Relaxed structures from a DFT study of these cases:
- a 2-atom Mg cluster on graphene
- a single Mg adatom on graphene
- a 3-atom Mg cluster on graphene
- a 4-atom Mg cluster on graphene
- a 5-atom Mg cluster on graphene
- a 6-atom Mg cluster on graphene

They can include metastable forms and reference structures, such as a clean host or a free molecule. Learned potentials proposed many of the starting structures, and made any amorphous part.

A slab (C50Mg), relaxed in r2SCAN+rVV10:
51
Lattice="12.2745 0 0 6.1372 10.63 0 0 0 18.5" pbc="T T F"
C 0 0 1.982
C 2.455 0 1.992
C 4.91 0 2.005
C 7.365 0 2.006
C 9.82 0 1.993
C 1.228 0.709 1.981
C 3.682 0.709 1.999
C 6.137 0.708 2.007
C 8.592 0.709 2
C 11.047 0.709 1.982
C 1.228 2.126 1.981
C 3.682 2.126 1.999
C 6.137 2.126 2.007
C 8.592 2.126 2
C 11.047 2.126 1.982
C 2.455 2.835 1.992
C 4.91 2.834 2.005
C 7.365 2.834 2.006
C 9.819 2.835 1.993
C 12.274 2.835 1.981
C 2.455 4.252 1.999
C 4.91 4.252 2.007
C 7.365 4.252 2.007
C 9.82 4.252 2
C 12.275 4.253 1.992
C 3.682 4.96 2.005
C 6.137 4.96 2.008
C 8.592 4.961 2.006
C 11.047 4.961 1.999
C 13.502 4.961 1.999
C 3.683 6.378 2.007
C 6.137 6.378 2.007
C 8.592 6.378 2.006
C 11.047 6.378 2.005
C 13.502 6.378 2.006
C 4.91 7.087 2.006
C 7.365 7.087 2.005
C 9.819 7.087 2.006
C 12.274 7.087 2.007
C 14.73 7.087 2.007
C 4.91 8.504 2
C 7.365 8.504 2
C 9.82 8.504 2.005
C 12.275 8.504 2.008
C 14.73 8.504 2.006
C 6.137 9.213 1.993
C 8.592 9.213 1.999
C 11.047 9.213 2.007
C 13.502 9.213 2.007
C 15.957 9.213 2
Mg 12.299 1.451 5.596

A slab (C50Mg), relaxed in r2SCAN+rVV10:
51
Lattice="12.2745 0 0 6.1372 10.63 0 0 0 18.5" pbc="T T F"
C 0 0 1.999
C 2.455 0 1.989
C 4.91 0 1.991
C 7.365 0 2.003
C 9.819 0 2.006
C 1.227 0.708 1.992
C 3.683 0.709 1.982
C 6.137 0.709 1.996
C 8.592 0.709 2.004
C 11.047 0.709 2.002
C 1.228 2.126 1.99
C 3.683 2.126 1.98
C 6.137 2.126 1.994
C 8.592 2.126 2.004
C 11.047 2.126 2.002
C 2.455 2.835 1.984
C 4.91 2.835 1.988
C 7.365 2.835 2.001
C 9.82 2.835 2.004
C 12.275 2.834 1.998
C 2.455 4.252 1.993
C 4.91 4.252 1.995
C 7.365 4.252 2.002
C 9.82 4.252 2.004
C 12.274 4.252 2
C 3.682 4.961 1.997
C 6.137 4.961 2.002
C 8.592 4.961 2.005
C 11.047 4.96 2.004
C 13.502 4.961 1.999
C 3.682 6.378 2.005
C 6.137 6.378 2.006
C 8.592 6.378 2.005
C 11.047 6.378 2.006
C 13.502 6.378 2.005
C 4.91 7.087 2.006
C 7.365 7.087 2.006
C 9.82 7.086 2.005
C 12.274 7.087 2.006
C 14.729 7.087 2.006
C 4.91 8.504 2.007
C 7.365 8.504 2.003
C 9.819 8.504 2
C 12.275 8.504 2.004
C 14.729 8.504 2.007
C 6.137 9.213 2.003
C 8.592 9.213 1.998
C 11.047 9.212 1.998
C 13.502 9.213 2.005
C 15.957 9.213 2.007
Mg 3.318 1.729 5.628

A slab (C50Mg), relaxed in PBEsol:
51
Lattice="12.294 0 0 6.147 10.6469 0 0 0 18.5294" pbc="T T F"
C 0 0 1.985
C 2.459 0 1.995
C 4.918 0 2.009
C 7.377 0 2.009
C 9.835 0 1.996
C 1.23 0.71 1.984
C 3.688 0.71 2.002
C 6.147 0.71 2.01
C 8.606 0.71 2.003
C 11.064 0.71 1.985
C 1.23 2.13 1.984
C 3.688 2.13 2.002
C 6.147 2.129 2.01
C 8.606 2.13 2.003
C 11.065 2.13 1.985
C 2.459 2.839 1.995
C 4.918 2.839 2.009
C 7.376 2.839 2.009
C 9.835 2.839 1.996
C 12.294 2.84 1.984
C 2.459 4.259 2.002
C 4.918 4.259 2.01
C 7.377 4.259 2.01
C 9.835 4.259 2.003
C 12.294 4.259 1.996
C 3.688 4.968 2.009
C 6.147 4.968 2.011
C 8.606 4.969 2.009
C 11.065 4.969 2.002
C 13.523 4.969 2.002
C 3.689 6.388 2.01
C 6.147 6.388 2.01
C 8.606 6.388 2.01
C 11.065 6.389 2.009
C 13.524 6.389 2.009
C 4.918 7.098 2.009
C 7.376 7.098 2.009
C 9.835 7.098 2.01
C 12.294 7.098 2.01
C 14.753 7.098 2.01
C 4.918 8.518 2.003
C 7.376 8.518 2.003
C 9.835 8.518 2.009
C 12.294 8.518 2.011
C 14.753 8.518 2.009
C 6.147 9.227 1.996
C 8.606 9.227 2.002
C 11.065 9.227 2.01
C 13.524 9.227 2.01
C 15.982 9.227 2.003
Mg 12.318 1.454 5.604

A slab (C50Mg), relaxed in rev-vdW-DF2:
51
Lattice="12.3195 0 0 6.1598 10.669 0 0 0 18.5679" pbc="T T F"
C 0 0 1.989
C 2.464 0 2
C 4.928 0 2.013
C 7.392 0 2.013
C 9.856 0 2
C 1.232 0.711 1.988
C 3.696 0.711 2.006
C 6.16 0.711 2.014
C 8.624 0.711 2.007
C 11.087 0.711 1.989
C 1.232 2.134 1.988
C 3.696 2.134 2.006
C 6.16 2.134 2.014
C 8.624 2.134 2.007
C 11.088 2.134 1.989
C 2.464 2.845 1.999
C 4.928 2.845 2.013
C 7.392 2.845 2.013
C 9.855 2.845 2
C 12.319 2.846 1.988
C 2.464 4.268 2.006
C 4.928 4.268 2.014
C 7.392 4.268 2.014
C 9.856 4.268 2.007
C 12.32 4.268 2
C 3.696 4.979 2.013
C 6.16 4.979 2.015
C 8.624 4.979 2.013
C 11.088 4.979 2.007
C 13.552 4.979 2.006
C 3.696 6.401 2.014
C 6.16 6.401 2.014
C 8.624 6.402 2.014
C 11.088 6.402 2.013
C 13.552 6.402 2.013
C 4.928 7.113 2.013
C 7.391 7.113 2.013
C 9.855 7.113 2.014
C 12.319 7.113 2.014
C 14.784 7.113 2.014
C 4.928 8.535 2.007
C 7.392 8.536 2.007
C 9.856 8.535 2.013
C 12.32 8.536 2.015
C 14.784 8.535 2.013
C 6.16 9.247 2
C 8.623 9.246 2.007
C 11.088 9.246 2.014
C 13.552 9.246 2.014
C 16.015 9.246 2.007
Mg 12.344 1.457 5.616

A slab (C50Mg2, net moment 1 μB), relaxed in r2SCAN+rVV10:
52
Lattice="12.2745 0 0 6.1372 10.63 0 0 0 18.5" pbc="T T F"
C 4.914 0.004 1.937
C 11.052 9.209 1.941
C 2.448 0.004 1.993
C 7.368 0.002 1.987
C 9.821 0 2.016
C 12.271 0 2.02
C 1.22 0.713 2.011
C 3.682 0.716 1.967
C 6.142 0.714 1.964
C 8.596 0.711 2.004
C 11.046 0.71 2.02
C 3.682 2.134 1.988
C 6.138 2.131 1.981
C 8.593 2.127 2.005
C 11.047 2.126 2.016
C 13.5 2.129 2.01
C 2.454 2.838 2.004
C 4.91 2.839 1.988
C 7.366 2.836 1.999
C 9.82 2.835 2.012
C 12.274 2.836 2.014
C 2.455 4.253 2.009
C 4.91 4.254 2.003
C 7.364 4.253 2.006
C 9.82 4.252 2.009
C 12.275 4.252 2.01
C 3.683 4.961 2.009
C 6.138 4.961 2.008
C 8.592 4.959 2.009
C 11.047 4.959 2.005
C 13.502 4.96 2.009
C 3.683 6.378 2.014
C 6.136 6.377 2.014
C 8.591 6.375 2.006
C 11.048 6.374 1.993
C 13.503 6.376 2.003
C 4.909 7.086 2.018
C 7.363 7.084 2.011
C 9.82 7.079 1.992
C 12.276 7.082 1.987
C 14.73 7.085 2.009
C 4.909 8.503 2.021
C 7.357 8.5 2.013
C 9.819 8.496 1.971
C 12.279 8.498 1.968
C 14.733 8.502 2.007
C 6.134 9.213 2.02
C 8.585 9.209 1.995
C 13.506 9.21 1.988
C 15.958 9.213 2.017
Mg 9.866 9.918 4.169
Mg 12.754 10.02 4.94

A slab (C50Mg2, net moment 1 μB), relaxed in r2SCAN+rVV10:
52
Lattice="12.2745 0 0 6.1372 10.63 0 0 0 18.5" pbc="T T F"
C 3.685 2.125 1.938
C 2.452 2.835 1.938
C 7.367 -0.001 2.003
C 1.222 0.707 1.992
C 3.687 0.705 1.967
C 6.141 0.707 1.989
C 8.592 0.709 2.008
C 11.043 0.708 2.008
C 6.143 2.123 1.986
C 8.593 2.125 2.008
C 11.044 2.126 2.002
C 13.496 2.128 1.967
C 4.915 2.832 1.967
C 7.367 2.835 2.002
C 9.819 2.836 2.007
C 12.268 2.837 1.985
C 4.915 4.255 1.992
C 7.368 4.253 2.008
C 9.82 4.252 2.008
C 12.271 4.254 1.989
C 14.725 4.255 1.967
C 3.682 4.966 1.992
C 6.143 4.964 2.009
C 8.594 4.961 2.014
C 11.046 4.962 2.003
C 13.497 4.964 1.986
C 6.139 6.38 2.019
C 8.593 6.378 2.018
C 11.047 6.378 2.009
C 13.5 6.38 2.003
C 15.957 6.385 2.009
C 4.911 7.088 2.019
C 7.366 7.086 2.022
C 9.82 7.086 2.014
C 12.273 7.087 2.009
C 14.728 7.089 2.009
C 4.909 8.504 2.022
C 7.364 8.503 2.02
C 9.821 8.502 2.009
C 12.275 8.504 2.009
C 14.729 8.505 2.014
C 6.136 9.211 2.019
C 8.592 9.207 2.01
C 11.048 9.211 2.003
C 13.502 9.213 2.009
C 15.956 9.212 2.017
C 8.593 10.625 1.992
C 11.052 10.627 1.986
C 15.955 10.629 2.013
C 18.405 10.627 2.009
Mg 3.792 3.735 4.408
Mg 2.297 1.159 4.462

A slab (C50Mg2, net moment 1 μB), relaxed in r2SCAN+rVV10:
52
Lattice="12.2745 0 0 6.1372 10.63 0 0 0 18.5" pbc="T T F"
C 4.91 0 2.009
C 1.23 0.705 2.009
C 3.683 0.708 2.011
C 6.137 0.708 2.006
C 8.59 0.705 1.999
C 11.047 0.699 2.001
C 1.236 2.121 2.005
C 3.684 2.125 2.01
C 6.135 2.125 2.004
C 8.584 2.121 1.99
C 11.047 2.116 1.982
C 2.459 2.834 2.006
C 4.91 2.835 2.007
C 7.361 2.834 1.994
C 9.811 2.83 1.969
C 12.283 2.83 1.985
C 2.459 4.252 2.004
C 4.91 4.252 2.007
C 7.36 4.252 1.994
C 9.812 4.257 1.96
C 12.282 4.257 1.977
C 3.684 4.962 2.008
C 6.135 4.962 2.004
C 8.584 4.965 1.984
C 11.047 4.97 1.964
C 13.51 4.966 1.997
C 3.683 6.378 2.009
C 6.136 6.378 2.007
C 8.59 6.381 1.995
C 11.047 6.387 1.987
C 13.504 6.381 1.998
C 4.91 7.087 2.01
C 7.363 7.088 2.005
C 9.818 7.091 1.995
C 12.276 7.09 1.996
C 14.731 7.088 2.006
C 4.91 8.503 2.01
C 7.365 8.504 2.01
C 9.819 8.506 2.005
C 12.275 8.506 2.004
C 14.729 8.504 2.007
C 6.137 9.211 2.011
C 8.592 9.212 2.01
C 11.047 9.214 2.007
C 13.503 9.213 2.006
C 15.957 9.211 2.008
C 6.139 10.626 2.008
C 8.594 10.629 2.011
C 13.5 10.629 2.005
C 15.955 10.626 2.002
Mg 11.042 3.552 4.028
Mg 9.642 4.955 6.235

A slab (C50Mg2, net moment 1 μB), relaxed in r2SCAN+rVV10:
52
Lattice="12.2745 0 0 6.1372 10.63 0 0 0 18.5" pbc="T T F"
C 0 0 2.006
C 2.455 0.002 2.005
C 4.91 0.002 2.005
C 7.364 0 2.006
C 9.819 -0.001 2.006
C 1.227 0.708 2.006
C 3.683 0.71 2.006
C 6.138 0.708 2.006
C 8.592 0.706 2.005
C 11.047 0.707 2.005
C 1.229 2.125 2.005
C 3.682 2.126 2.007
C 6.135 2.125 2.005
C 8.59 2.122 2
C 11.049 2.122 2
C 2.456 2.834 2.006
C 4.909 2.834 2.006
C 7.362 2.831 2
C 9.82 2.825 1.996
C 12.277 2.831 2
C 7.356 4.247 1.996
C 9.819 4.242 1.981
C 12.283 4.247 1.996
C 2.457 4.251 2.005
C 4.908 4.251 2.005
C 3.682 4.961 2.006
C 6.133 4.96 2
C 8.584 4.956 1.98
C 11.056 4.956 1.981
C 13.506 4.96 2
C 3.683 6.377 2.005
C 6.133 6.378 2
C 8.584 6.383 1.981
C 11.056 6.383 1.981
C 13.506 6.378 2
C 4.908 7.088 2.005
C 7.356 7.092 1.996
C 9.82 7.097 1.981
C 12.283 7.092 1.996
C 14.731 7.087 2.005
C 4.909 8.504 2.006
C 7.362 8.508 2
C 9.82 8.514 1.996
C 12.277 8.508 2
C 14.73 8.504 2.006
C 6.136 9.214 2.005
C 8.59 9.217 2
C 11.049 9.217 2
C 13.504 9.214 2.005
C 15.957 9.213 2.007
Mg 9.813 5.662 4.022
Mg 9.804 5.676 6.997

A slab (C50Mg2, net moment 0.7 μB), relaxed in PBEsol:
52
Lattice="12.294 0 0 6.147 10.6469 0 0 0 18.5294" pbc="T T F"
C 7.378 -0.001 1.999
C 9.835 0 2.004
C 1.225 0.708 2.007
C 3.692 0.706 1.995
C 6.149 0.708 1.998
C 8.606 0.71 2.001
C 11.063 0.71 2.006
C 3.69 2.128 1.985
C 6.152 2.127 1.999
C 8.607 2.129 2.002
C 11.063 2.13 2.003
C 13.519 2.131 1.996
C 2.457 2.84 1.985
C 4.923 2.837 1.996
C 7.378 2.839 2.004
C 9.834 2.84 2.002
C 12.289 2.842 1.999
C 4.923 4.261 2.008
C 7.379 4.259 2.007
C 9.835 4.259 2.001
C 12.291 4.261 1.997
C 14.749 4.263 1.996
C 3.688 4.974 2.008
C 6.152 4.971 2.009
C 8.607 4.969 2.005
C 11.063 4.97 1.999
C 13.519 4.972 1.999
C 6.148 6.39 2.014
C 8.606 6.388 2.007
C 11.065 6.389 2.001
C 13.523 6.39 2.003
C 15.982 6.394 2.009
C 4.918 7.1 2.014
C 7.377 7.098 2.012
C 9.835 7.097 2.004
C 12.293 7.098 2.001
C 14.752 7.1 2.006
C 4.917 8.518 2.012
C 7.376 8.516 2.014
C 9.837 8.515 2.006
C 12.295 8.517 2.001
C 14.753 8.519 2.004
C 6.146 9.226 2.014
C 8.606 9.222 2.008
C 11.066 9.225 2.003
C 13.523 9.227 2.001
C 15.982 9.228 2.007
C 8.607 10.642 2.007
C 11.069 10.644 1.999
C 18.437 10.645 2.008
Mg 2.299 1.149 4.64
Mg 3.809 3.759 4.586

A slab (C50Mg2), relaxed in rev-vdW-DF2:
52
Lattice="12.3195 0 0 6.1598 10.669 0 0 0 18.5679" pbc="T T F"
C 0 0 2.004
C 2.464 0 1.993
C 4.928 0 2.003
C 7.392 0 2.015
C 9.856 0 2.016
C 1.232 0.711 1.994
C 3.696 0.711 1.991
C 6.16 0.711 2.008
C 8.624 0.711 2.015
C 11.088 0.711 2.011
C 1.232 2.133 1.995
C 3.696 2.134 1.988
C 6.16 2.134 2.003
C 8.624 2.134 2.014
C 11.087 2.134 2.012
C 2.464 2.844 1.989
C 4.928 2.845 1.995
C 7.392 2.846 2.009
C 9.856 2.845 2.015
C 12.319 2.845 2.005
C 2.463 4.267 1.997
C 4.928 4.268 1.994
C 7.392 4.268 2.007
C 9.856 4.268 2.015
C 12.319 4.267 2.01
C 3.695 4.979 1.996
C 6.16 4.98 2
C 8.624 4.979 2.014
C 11.088 4.979 2.016
C 13.551 4.979 2.006
C 3.696 6.402 2.004
C 6.16 6.402 2.003
C 8.624 6.402 2.013
C 11.087 6.402 2.017
C 13.552 6.401 2.012
C 4.928 7.113 2.004
C 7.392 7.113 2.011
C 9.856 7.113 2.016
C 12.32 7.112 2.017
C 14.784 7.113 2.011
C 4.928 8.535 2.012
C 7.392 8.536 2.011
C 9.855 8.536 2.012
C 12.319 8.535 2.017
C 14.783 8.535 2.016
C 6.16 9.246 2.011
C 8.623 9.247 2.003
C 11.088 9.247 2.012
C 13.551 9.246 2.017
C 16.015 9.246 2.015
Mg 2.725 0.979 5.608
Mg 4.205 4.281 5.595

A slab (C50Mg2, net moment 0.8 μB), relaxed in PBEsol:
52
Lattice="12.294 0 0 6.147 10.6469 0 0 0 18.5294" pbc="T T F"
C 2.459 0 2.001
C 4.918 0.001 2.002
C 7.376 0 2.004
C 1.23 0.708 2
C 3.688 0.71 2.001
C 6.147 0.71 2.003
C 8.605 0.708 2.002
C 11.064 0.705 2.002
C 1.234 2.127 2
C 3.689 2.129 2
C 6.146 2.129 2.002
C 8.602 2.126 2.002
C 11.064 2.124 2.005
C 2.461 2.839 2
C 4.918 2.839 2.002
C 7.374 2.838 2.003
C 9.831 2.836 2.001
C 12.298 2.837 2.005
C 2.461 4.259 2.002
C 4.918 4.258 2.004
C 7.373 4.257 2.006
C 9.833 4.259 1.993
C 12.299 4.261 2.001
C 3.689 4.969 2.004
C 6.145 4.968 2.007
C 8.601 4.968 2.006
C 11.065 4.971 1.992
C 13.528 4.971 2.002
C 3.689 6.388 2.003
C 6.145 6.388 2.006
C 8.602 6.39 2.012
C 11.068 6.392 2.004
C 13.526 6.39 2.003
C 4.917 7.098 2.003
C 7.372 7.1 2.007
C 9.836 7.102 2.011
C 12.297 7.1 2.006
C 14.754 7.099 2.003
C 4.917 8.517 2.002
C 7.375 8.519 2.007
C 9.836 8.522 2.007
C 12.295 8.519 2.007
C 14.753 8.518 2.003
C 6.147 9.227 2.002
C 8.605 9.228 2.007
C 11.065 9.229 2.006
C 13.524 9.227 2.005
C 15.982 9.226 2.002
C 6.148 10.646 2.001
C 15.981 10.645 2.001
Mg 11.171 3.438 4.537
Mg 9.589 6.015 4.771

A slab (C50Mg2), relaxed in rev-vdW-DF2:
52
Lattice="12.3195 0 0 6.1598 10.669 0 0 0 18.5679" pbc="T T F"
C 0 0 2.004
C 2.464 0 2.011
C 4.928 0 2.018
C 7.392 0 2.022
C 9.856 0 2.012
C 1.232 0.711 2.005
C 3.696 0.711 2.017
C 6.16 0.711 2.021
C 8.624 0.711 2.016
C 11.087 0.711 1.998
C 1.232 2.134 2.002
C 3.696 2.134 2.022
C 6.16 2.134 2.021
C 8.624 2.134 2.003
C 11.087 2.134 1.986
C 2.464 2.845 2.016
C 4.928 2.845 2.023
C 7.392 2.845 2.011
C 9.855 2.845 1.986
C 12.32 2.845 1.988
C 2.464 4.268 2.02
C 4.928 4.268 2.022
C 7.391 4.267 1.999
C 9.855 4.268 1.977
C 12.32 4.268 1.989
C 3.696 4.979 2.025
C 6.16 4.979 2.011
C 8.623 4.979 1.982
C 11.088 4.979 1.98
C 13.551 4.979 2.008
C 3.696 6.402 2.024
C 6.16 6.401 2.008
C 8.623 6.401 1.983
C 11.087 6.402 1.987
C 13.551 6.402 2.015
C 4.928 7.113 2.019
C 7.391 7.113 1.996
C 9.855 7.113 1.985
C 12.319 7.113 2.005
C 14.783 7.113 2.024
C 4.928 8.535 2.017
C 7.392 8.535 2.003
C 9.855 8.536 1.998
C 12.319 8.535 2.014
C 14.783 8.535 2.024
C 6.16 9.246 2.01
C 8.624 9.247 2.004
C 11.087 9.246 2.01
C 13.551 9.246 2.022
C 16.015 9.246 2.021
Mg 11.61 2.966 5.638
Mg 9.463 5.923 5.603

A slab (C50Mg3, net moment 1 μB), relaxed in r2SCAN+rVV10:
53
Lattice="12.2745 0 0 6.1372 10.63 0 0 0 18.5" pbc="T T F"
C 8.594 4.959 1.946
C 8.594 6.38 1.947
C 0 0.001 2.013
C 2.455 0.001 2.009
C 4.909 0.001 2.008
C 7.365 0 2.011
C 9.82 0.001 2.012
C 1.227 0.708 2.013
C 3.683 0.708 2.012
C 6.137 0.708 2.012
C 8.592 0.707 2.008
C 11.047 0.707 2.009
C 1.228 2.125 2.011
C 3.683 2.125 2.018
C 6.137 2.124 2.012
C 8.592 2.123 1.995
C 11.047 2.124 1.996
C 2.455 2.832 2.017
C 4.909 2.833 2.017
C 7.365 2.829 1.998
C 9.82 2.831 1.981
C 12.274 2.832 1.997
C 2.458 4.249 2.018
C 4.906 4.248 2.019
C 7.365 4.248 1.982
C 9.822 4.248 1.956
C 12.274 4.248 1.984
C 3.683 4.96 2.024
C 6.134 4.958 2.007
C 11.047 4.959 1.958
C 13.502 4.958 2.007
C 3.683 6.379 2.024
C 6.134 6.381 2.007
C 11.047 6.38 1.959
C 13.503 6.381 2.007
C 4.906 7.09 2.02
C 7.365 7.091 1.983
C 9.822 7.091 1.957
C 12.274 7.091 1.985
C 14.732 7.09 2.018
C 7.365 8.51 1.999
C 9.82 8.507 1.982
C 12.275 8.507 1.996
C 14.73 8.507 2.016
C 17.183 8.506 2.018
C 6.137 9.215 2.013
C 8.592 9.215 1.995
C 11.047 9.215 1.995
C 13.502 9.214 2.01
C 15.957 9.214 2.018
Mg 7.336 5.636 4.433
Mg 13.308 5.685 4.738
Mg 10.287 5.65 5.053

A slab (C50Mg3, net moment 1 μB), relaxed in r2SCAN+rVV10:
53
Lattice="12.2745 0 0 6.1372 10.63 0 0 0 18.5" pbc="T T F"
C 2.455 -0.001 2.012
C 4.909 0.002 2.002
C 7.363 0.003 1.998
C 9.822 0.003 2.007
C 1.228 0.707 2.014
C 3.682 0.709 2.01
C 6.134 0.711 2.006
C 8.593 0.712 2.007
C 11.049 0.708 2.013
C 1.231 2.123 2.007
C 3.683 2.125 2.01
C 6.136 2.127 2.014
C 8.591 2.127 2.013
C 11.046 2.123 2.008
C 2.456 2.833 2.003
C 4.909 2.835 2.012
C 7.363 2.835 2.015
C 9.818 2.833 2.008
C 12.276 2.832 2
C 12.276 4.25 1.978
C 2.458 4.25 1.992
C 4.911 4.251 2.009
C 7.363 4.252 2.014
C 9.816 4.252 2
C 3.684 4.96 1.998
C 6.136 4.961 2.012
C 8.588 4.962 2.007
C 11.044 4.961 1.977
C 13.507 4.958 1.978
C 3.685 6.376 1.992
C 6.138 6.378 2.01
C 8.59 6.378 2.003
C 11.042 6.381 1.977
C 13.505 6.376 1.976
C 4.912 7.087 2.003
C 7.364 7.087 2.01
C 9.817 7.088 1.991
C 12.271 7.089 1.975
C 14.734 7.084 1.977
C 4.913 8.502 2.007
C 7.365 8.504 2.012
C 9.818 8.505 1.997
C 12.27 8.507 1.976
C 14.732 8.504 1.975
C 6.139 9.212 2.014
C 8.591 9.213 2.009
C 11.044 9.214 1.99
C 13.501 9.215 1.975
C 15.96 9.213 1.998
C 6.139 10.629 2.015
Mg 11.366 4.161 4.689
Mg 12.889 6.762 4.744
Mg 14.412 9.364 4.682

A slab (C50Mg3, net moment 1 μB), relaxed in r2SCAN+rVV10:
53
Lattice="12.2745 0 0 6.1372 10.63 0 0 0 18.5" pbc="T T F"
C 2.457 -0.001 2.006
C 4.908 -0.001 2.006
C 1.232 0.708 2
C 3.682 0.709 2.007
C 6.133 0.708 2
C 8.584 0.704 1.979
C 11.056 0.704 1.979
C 1.232 2.126 2
C 3.682 2.126 2.007
C 6.133 2.126 2
C 8.584 2.131 1.978
C 11.056 2.131 1.978
C 2.457 2.836 2.006
C 4.908 2.836 2.006
C 7.356 2.84 1.995
C 9.82 2.845 1.978
C 12.283 2.84 1.995
C 2.456 4.253 2.007
C 4.909 4.253 2.007
C 7.362 4.256 1.999
C 9.82 4.262 1.995
C 12.277 4.255 2
C 3.683 4.961 2.008
C 6.135 4.962 2.006
C 8.59 4.965 2
C 11.049 4.964 2
C 13.504 4.962 2.006
C 3.682 6.377 2.007
C 6.138 6.378 2.006
C 8.592 6.38 2.006
C 11.047 6.38 2.006
C 13.502 6.378 2.007
C 4.91 7.085 2.006
C 7.364 7.086 2.007
C 9.82 7.087 2.007
C 12.275 7.086 2.007
C 14.729 7.085 2.006
C 4.912 8.501 2
C 7.366 8.503 2.005
C 9.82 8.504 2.008
C 12.273 8.503 2.006
C 14.727 8.5 2
C 6.139 9.209 2
C 8.593 9.212 2.007
C 11.046 9.212 2.007
C 13.499 9.209 2
C 15.957 9.203 1.995
C 6.145 10.625 1.995
C 13.493 10.625 1.995
C 15.957 10.62 1.978
Mg 9.819 1.422 4.026
Mg 9.832 1.421 6.948
Mg 9.848 1.416 10.052

A slab (C50Mg3), relaxed in r2SCAN+rVV10:
53
Lattice="12.2745 0 0 6.1372 10.63 0 0 0 18.5" pbc="T T F"
C 0 0 1.997
C 2.455 0 2.007
C 4.91 0 2.009
C 7.365 0 1.999
C 9.819 0 1.99
C 1.227 0.708 2
C 3.682 0.708 2.008
C 6.137 0.708 2.004
C 8.592 0.71 1.989
C 11.047 0.709 1.986
C 1.227 2.126 1.994
C 3.681 2.126 2.007
C 6.137 2.126 2.003
C 8.592 2.127 1.984
C 11.047 2.126 1.978
C 2.454 2.834 2.002
C 4.909 2.834 2.007
C 7.364 2.835 1.995
C 9.82 2.835 1.978
C 12.274 2.835 1.982
C 2.455 4.252 2.002
C 4.91 4.251 2.008
C 7.365 4.252 2
C 9.82 4.252 1.984
C 12.275 4.253 1.985
C 3.683 4.96 2.008
C 6.137 4.96 2.007
C 8.592 4.96 1.996
C 11.047 4.962 1.987
C 13.502 4.961 1.996
C 3.683 6.378 2.008
C 6.138 6.378 2.009
C 8.592 6.378 2.003
C 11.047 6.379 1.998
C 13.502 6.378 2.002
C 4.91 7.086 2.009
C 7.365 7.086 2.008
C 9.819 7.087 2.004
C 12.275 7.087 2.003
C 14.73 7.086 2.007
C 4.909 8.504 2.005
C 7.364 8.504 2.008
C 9.82 8.504 2.008
C 12.275 8.504 2.007
C 14.73 8.504 2.005
C 6.136 9.213 2.004
C 8.592 9.212 2.009
C 11.047 9.212 2.008
C 13.503 9.213 2.004
C 15.957 9.213 2
Mg 9.514 1.339 5.722
Mg 11.647 3.792 5.725
Mg 11.042 2.162 8.478

A slab (C50Mg3, net moment 0.9 μB), relaxed in PBEsol:
53
Lattice="12.294 0 0 6.147 10.6469 0 0 0 18.5294" pbc="T T F"
C 0 0.001 2.007
C 2.459 0.001 2.003
C 4.917 0.001 2.002
C 7.376 0.001 2.005
C 9.836 0.001 2.006
C 1.23 0.709 2.005
C 3.689 0.709 2.005
C 6.147 0.709 2.006
C 8.606 0.709 2.005
C 11.064 0.709 2.004
C 1.23 2.128 2.005
C 3.689 2.128 2.011
C 6.147 2.128 2.011
C 8.605 2.127 2.001
C 11.064 2.127 1.998
C 2.459 2.837 2.009
C 4.917 2.837 2.014
C 7.376 2.834 2.007
C 9.835 2.835 1.994
C 12.294 2.836 1.998
C 2.462 4.255 2.011
C 4.915 4.256 2.019
C 7.376 4.255 2.006
C 9.836 4.255 1.985
C 12.294 4.254 1.993
C 3.689 4.968 2.021
C 6.144 4.967 2.02
C 8.605 4.967 1.983
C 11.065 4.966 1.983
C 13.525 4.965 2.002
C 3.689 6.389 2.021
C 6.144 6.39 2.02
C 8.605 6.389 1.982
C 11.065 6.391 1.981
C 13.525 6.391 2
C 4.915 7.101 2.019
C 7.376 7.102 2.005
C 9.836 7.102 1.982
C 12.294 7.103 1.989
C 14.756 7.102 2.01
C 7.376 8.523 2.006
C 9.836 8.522 1.991
C 12.294 8.521 1.994
C 14.754 8.521 2.009
C 17.211 8.52 2.014
C 6.147 9.229 2.011
C 8.605 9.23 1.999
C 11.064 9.23 1.994
C 13.524 9.229 2.003
C 15.983 9.229 2.011
Mg 7.339 5.704 4.627
Mg 13.369 5.706 4.693
Mg 10.355 5.714 4.808

A slab (C50Mg3, net moment 0.7 μB), relaxed in rev-vdW-DF2:
53
Lattice="12.3195 0 0 6.1598 10.669 0 0 0 18.5679" pbc="T T F"
C 0 0 2.023
C 2.464 0.001 2.02
C 4.927 0.001 2.02
C 7.391 0 2.022
C 9.856 0 2.023
C 1.232 0.711 2.021
C 3.696 0.711 2.021
C 6.16 0.711 2.022
C 8.623 0.71 2.02
C 11.087 0.71 2.021
C 1.232 2.134 2.015
C 3.696 2.134 2.019
C 6.159 2.133 2.018
C 8.623 2.132 2.01
C 11.087 2.132 2.01
C 2.464 2.844 2.013
C 4.927 2.844 2.016
C 7.392 2.842 2.007
C 9.856 2.842 2.001
C 12.319 2.843 2.005
C 2.465 4.266 2.005
C 4.926 4.266 2.01
C 7.391 4.265 1.992
C 9.856 4.264 1.981
C 12.32 4.265 1.99
C 3.696 4.979 2.01
C 6.158 4.977 2.005
C 8.624 4.978 1.973
C 11.088 4.978 1.98
C 13.552 4.978 1.995
C 3.696 6.402 2.011
C 6.158 6.403 2.007
C 8.624 6.403 1.975
C 11.088 6.403 1.981
C 13.552 6.403 1.997
C 4.926 7.115 2.012
C 7.392 7.116 1.997
C 9.856 7.116 1.984
C 12.32 7.115 1.993
C 14.785 7.114 2.007
C 4.928 8.536 2.019
C 7.392 8.538 2.01
C 9.856 8.538 2.001
C 12.32 8.537 2.007
C 14.784 8.536 2.016
C 6.16 9.248 2.02
C 8.624 9.249 2.011
C 11.088 9.248 2.011
C 13.552 9.247 2.017
C 16.015 9.247 2.022
Mg 7.185 5.646 4.826
Mg 10.311 5.553 4.994
Mg 13.495 5.56 5.126
